Relaxed point defects in ZnCd2S3 (Cc)

Each is one defect in a periodic cell, named by the atoms that it adds and removes. Nearby atoms may have rearranged, and its site needn't be the most stable one. Unless it was free, the lattice is the bulk crystal's, which may come from another functional.

One Cd vacancy (Cd19S30Zn10), relaxed in r2SCAN+rVV10:
59
Lattice="-9.2595 0 6.4633 -8.1143 6.0533 -6.6175 -16.2286 0 -13.2351" pbc="T T T"
Zn -25.514 5.045 -16.716
S -25.573 5.091 -14.36
S -18.568 5.227 -14.212
S -22.164 2.861 -14.098
S -18.384 1.196 -13.975
Cd -19.778 3.157 -13.284
Cd -23.266 5.023 -13.332
Cd -29.975 5.051 -13.294
Zn -16.188 1.071 -13.195
Cd -16.22 5.084 -13.193
S -16.248 0.879 -10.862
S -26.711 3.169 -10.824
S -19.8 3.165 -10.755
S -30.041 4.993 -10.785
S -23.07 5.053 -10.801
S -16.134 5.001 -10.681
Zn -27.798 5.159 -10.164
Cd -20.844 0.928 -10.119
Cd -13.822 1.118 -10.016
Cd -24.307 2.983 -10.041
Zn -13.888 4.966 -10.034
Cd -17.408 2.938 -9.94
Zn -20.905 5.051 -9.944
S -13.897 5.161 -7.65
S -20.686 1.018 -7.597
S -20.933 5.146 -7.609
S -24.373 2.96 -7.524
S -13.836 1.048 -7.428
S -17.424 2.819 -7.404
Cd -11.448 5.066 -6.961
Zn -18.531 0.859 -6.688
Cd -21.994 2.998 -6.651
Cd -15.037 3.159 -6.623
Cd -18.669 4.807 -6.55
Zn -11.874 0.513 -6.477
S -18.678 0.943 -4.419
S -11.452 4.956 -4.387
S -8.283 3.091 -4.282
S -11.649 0.861 -4.246
S -21.899 3.18 -4.193
S -15.183 3.179 -4.111
S -18.513 4.87 -3.663
Cd -16.394 0.999 -3.478
Cd -5.894 2.932 -3.415
Cd -12.771 3.012 -3.423
Cd -9.278 0.97 -3.263
Zn -16.158 5.118 -3.273
S -19.256 3.601 -2.132
S -16.095 5.332 -0.974
S -16.123 1.066 -0.936
S -12.787 2.867 -0.903
S -9.222 0.838 -0.706
Cd -17.332 3.223 -0.383
Zn -6.958 0.901 -0.086
Zn -13.929 0.975 -0.144
Cd -10.392 3.019 -0.105
S -13.959 0.861 2.201
S -7.024 0.858 2.266
Cd -11.651 1.102 3.213
